Relaxed structures from a DFT study of W substituting for Si at the coincidence interface of tetragonal WSi2(110) with N-terminated TiN(111)

They can include metastable forms and reference structures, such as a clean host or a free molecule. Learned potentials proposed many of the starting structures, and made any amorphous part.

A slab (N36Si51Ti27W27, net moment 0.9 μB), relaxed in r2SCAN with the first 30 atoms held:
141
Lattice="9.0291 0 0 4.4596 7.8509 0 0 0 35.81" pbc="T T F"
Ti 9.008 3.496 12.332
Ti 1.488 0.871 12.423
Ti 7.527 0.857 12.367
Ti 6.018 3.502 12.382
Ti 4.458 6.132 12.35
Ti 7.488 6.1 12.364
Ti 10.525 6.139 12.375
Ti 4.536 0.872 12.461
Ti 3.003 3.52 12.505
N 0.054 0.028 13.44
N 6.02 0.035 13.446
N 10.409 2.684 13.41
N 3.004 5.223 13.431
N 7.472 7.735 13.411
N 4.603 2.68 13.467
N 8.992 5.24 13.517
N 7.53 2.649 13.585
N 6.009 5.255 13.58
Si 9.947 2.996 15.145
W 7.517 4.397 15.073
Si 7.518 1.8 15.235
Si 5.136 3.008 15.206
Si 5.261 5.669 15.233
Si 9.708 5.662 15.187
Si 7.502 7.181 15.15
W 0.703 0.423 15.442
W 5.338 0.416 15.47
W 2.986 4.462 15.484
Si 2.984 1.752 15.637
Si 12.005 7.001 15.594
W 7.53 0.881 5.492
N 6.112 0.045 6.315
N 8.955 0.049 6.312
N 7.519 2.533 6.31
N 4.532 2.606 6.523
N 10.503 2.606 6.521
N 6 5.243 6.476
N 8.994 5.245 6.475
N 12.013 5.258 6.524
N 7.481 7.843 6.476
Ti 3.001 1.737 7.258
Ti 4.498 4.363 7.267
Ti 7.496 4.389 7.27
Ti 10.492 4.364 7.258
Ti 6.008 6.964 7.29
Ti 8.954 6.967 7.298
Ti 5.891 1.818 7.548
Ti 12.001 6.826 7.539
Ti 9.146 1.813 7.557
N 1.523 0.874 8.726
N 4.514 0.872 8.732
N 6.014 3.502 8.726
N 9.015 3.503 8.723
N 4.489 6.116 8.72
N 7.494 6.114 8.677
N 10.498 6.116 8.723
N 7.529 0.88 8.776
N 3.003 3.489 8.783
Ti 3.024 0.051 9.89
Ti 1.522 2.63 9.935
Ti 5.98 5.224 9.872
Ti 9.026 5.225 9.872
Ti 6.063 0.02 9.974
Ti 9.017 0.021 9.964
Ti 4.497 2.625 9.951
Ti 7.519 2.605 9.953
Ti 2.985 5.232 9.95
N 9.036 1.763 11.135
N 7.498 4.382 11.118
N 10.511 4.375 11.141
N 5.995 6.978 11.11
N 8.984 6.981 11.119
N 3.017 1.756 11.174
N 6.015 1.767 11.153
N 4.509 4.371 11.151
N 12.002 6.977 11.171
Si 8.593 5.018 17.498
Si 6.388 1.122 17.64
W 8.631 2.422 17.613
Si 6.396 3.739 17.56
Si 10.87 3.746 17.635
Si 4.117 5.025 17.644
W 6.354 6.332 17.615
Si 8.614 7.626 17.632
Si 1.862 1.098 17.709
W 4.141 2.425 17.69
W 10.855 6.336 17.698
Si 13.128 7.658 17.68
W 0.749 0.453 19.917
W 5.264 0.458 19.916
Si 3.015 1.77 19.919
Si 7.528 1.775 19.886
Si 5.255 3.073 19.921
Si 9.746 3.07 19.9
W 2.983 4.374 19.913
W 7.499 4.379 19.89
Si 5.246 5.693 19.886
Si 9.741 5.687 19.912
Si 7.472 6.983 19.892
Si 11.974 6.986 19.916
Si 1.869 1.102 22.177
Si 6.393 1.107 22.174
W 4.126 2.426 22.172
W 8.633 2.417 22.172
Si 6.386 3.729 22.177
Si 10.891 3.728 22.175
Si 4.1 5.032 22.172
Si 8.612 5.028 22.183
W 6.355 6.337 22.152
W 10.871 6.334 22.174
Si 8.613 7.653 22.185
Si 13.112 7.651 22.193
W 0.751 0.442 24.403
W 5.256 0.438 24.377
Si 2.997 1.745 24.443
Si 9.746 3.052 24.43
W 2.982 4.377 24.432
W 7.505 4.379 24.442
Si 5.243 5.684 24.429
Si 7.493 7.006 24.432
Si 5.248 3.034 24.476
Si 9.756 5.691 24.487
Si 11.972 7.027 24.516
Si 7.497 1.739 24.559
Si 10.919 3.597 26.631
W 6.338 6.364 26.59
Si 1.862 1.001 26.706
W 4.064 2.446 26.702
W 8.735 2.433 26.673
Si 6.419 3.432 26.667
Si 4.134 5.14 26.654
Si 8.53 5.196 26.68
Si 8.719 7.75 26.701
W 10.882 6.248 26.772
Si 13.099 7.745 26.783
W 9.697 4.355 28.617
Si 5.699 5.046 28.574
W 3.263 4.074 28.697
Si 7.571 3.026 28.86
Si 5.295 2.6 28.958
Si 11.181 6.247 29.243
